Relaxed structures: MgSb4Te7

One point defect at a time was put into MgSb4Te7: Mg vacancy; Sb vacancy (site 1 of 2). The perfect cell has 48 atoms. Its lattice was held, and the atoms relaxed.

A neutral Mg vacancy in MgSb4Te7 (P-3m1), 48-atom cell, relaxed in r2SCAN+D3(BJ):
{"group": "P-3m1", "cell": {"a": 8.552, "c": 24.028}, "sites": [["Mg", "3e", 0, 0.5, 0], ["Sb", "2d", "1/3", "2/3", 0.5829], ["Sb", "2d", "1/3", "2/3", 0.862], ["Sb", "6i", 0.1671, 0.3341, 0.4169], ["Sb", "6i", 0.169, 0.338, 0.1557], ["Te", "1b", 0, 0, 0.5], ["Te", "2c", 0, 0, 0.2247], ["Te", "2d", "1/3", "2/3", 0.0702], ["Te", "2d", "1/3", "2/3", 0.3456], ["Te", "3f", 0, 0.5, 0.5], ["Te", "6i", 0.0016, 0.5008, 0.7776], ["Te", "6i", 0.1668, 0.3336, 0.6538], ["Te", "6i", 0.1689, 0.3377, 0.9323]]}

A neutral Mg vacancy in MgSb4Te7 (P-3m1), 48-atom cell, relaxed in rVV10:
{"group": "P-3m1", "cell": {"a": 8.768, "c": 23.898}, "sites": [["Mg", "3e", 0, 0.5, 0], ["Sb", "2d", "1/3", "2/3", 0.5853], ["Sb", "2d", "1/3", "2/3", 0.8596], ["Sb", "6i", 0.1672, 0.3344, 0.4145], ["Sb", "6i", 0.1689, 0.3378, 0.1581], ["Te", "1b", 0, 0, 0.5], ["Te", "2c", 0, 0, 0.2284], ["Te", "2d", "1/3", "2/3", 0.0703], ["Te", "2d", "1/3", "2/3", 0.3416], ["Te", "3f", 0, 0.5, 0.5], ["Te", "6i", 0.0012, 0.5006, 0.7735], ["Te", "6i", 0.1668, 0.3336, 0.6576], ["Te", "6i", 0.169, 0.338, 0.9321]]}

A neutral Sb vacancy (site 1 of 2) in MgSb4Te7 (P-3m1), 48-atom cell, relaxed in r2SCAN+D3(BJ):
{"group": "P3m1", "cell": {"a": 8.552, "c": 24.028}, "sites": [["Mg", "1b", "1/3", "2/3", 0.0112], ["Mg", "3d", 0.3255, 0.1628, 0.0073], ["Sb", "1a", 0, 0, 0.4163], ["Sb", "1c", "2/3", "1/3", 0.5813], ["Sb", "1c", "2/3", "1/3", 0.8533], ["Sb", "3d", 0.1664, 0.3329, 0.85], ["Sb", "3d", 0.1666, 0.3331, 0.5773], ["Sb", "3d", 0.5018, 0.0035, 0.4094], ["Sb", "3d", 0.5042, 0.0085, 0.1593], ["Te", "1a", 0, 0, 0.6488], ["Te", "1a", 0, 0, 0.9336], ["Te", "1b", "1/3", "2/3", 0.2251], ["Te", "1b", "1/3", "2/3", 0.4945], ["Te", "1b", "1/3", "2/3", 0.7795], ["Te", "1c", "2/3", "1/3", 0.0727], ["Te", "1c", "2/3", "1/3", 0.3355], ["Te", "3d", 0.0009, 0.5004, 0.6498], ["Te", "3d", 0.1654, 0.3309, 0.3415], ["Te", "3d", 0.1675, 0.335, 0.0701], ["Te", "3d", 0.3237, 0.1619, 0.2225], ["Te", "3d", 0.3334, 0.1667, 0.7802], ["Te", "3d", 0.3343, 0.1671, 0.4962], ["Te", "3d", 0.5023, 0.0046, 0.9338]]}

A neutral Sb vacancy (site 1 of 2) in MgSb4Te7 (P-3m1), 48-atom cell, relaxed in rVV10:
{"group": "P3m1", "cell": {"a": 8.768, "c": 23.898}, "sites": [["Mg", "1b", "1/3", "2/3", 0.0106], ["Mg", "3d", 0.3271, 0.1636, 0.006], ["Sb", "1a", 0, 0, 0.4164], ["Sb", "1c", "2/3", "1/3", 0.586], ["Sb", "1c", "2/3", "1/3", 0.8489], ["Sb", "3d", 0.1662, 0.3324, 0.8456], ["Sb", "3d", 0.1664, 0.3328, 0.5817], ["Sb", "3d", 0.5017, 0.0034, 0.4091], ["Sb", "3d", 0.5031, 0.0063, 0.1606], ["Te", "1a", 0, 0, 0.6548], ["Te", "1a", 0, 0, 0.932], ["Te", "1b", "1/3", "2/3", 0.2286], ["Te", "1b", "1/3", "2/3", 0.4963], ["Te", "1b", "1/3", "2/3", 0.7736], ["Te", "1c", "2/3", "1/3", 0.0712], ["Te", "1c", "2/3", "1/3", 0.3329], ["Te", "3d", 0.0008, 0.5004, 0.6558], ["Te", "3d", 0.1656, 0.3312, 0.3401], ["Te", "3d", 0.1673, 0.3346, 0.0689], ["Te", "3d", 0.322, 0.161, 0.2256], ["Te", "3d", 0.3327, 0.1663, 0.7741], ["Te", "3d", 0.3337, 0.1669, 0.4983], ["Te", "3d", 0.5022, 0.0044, 0.9318]]}
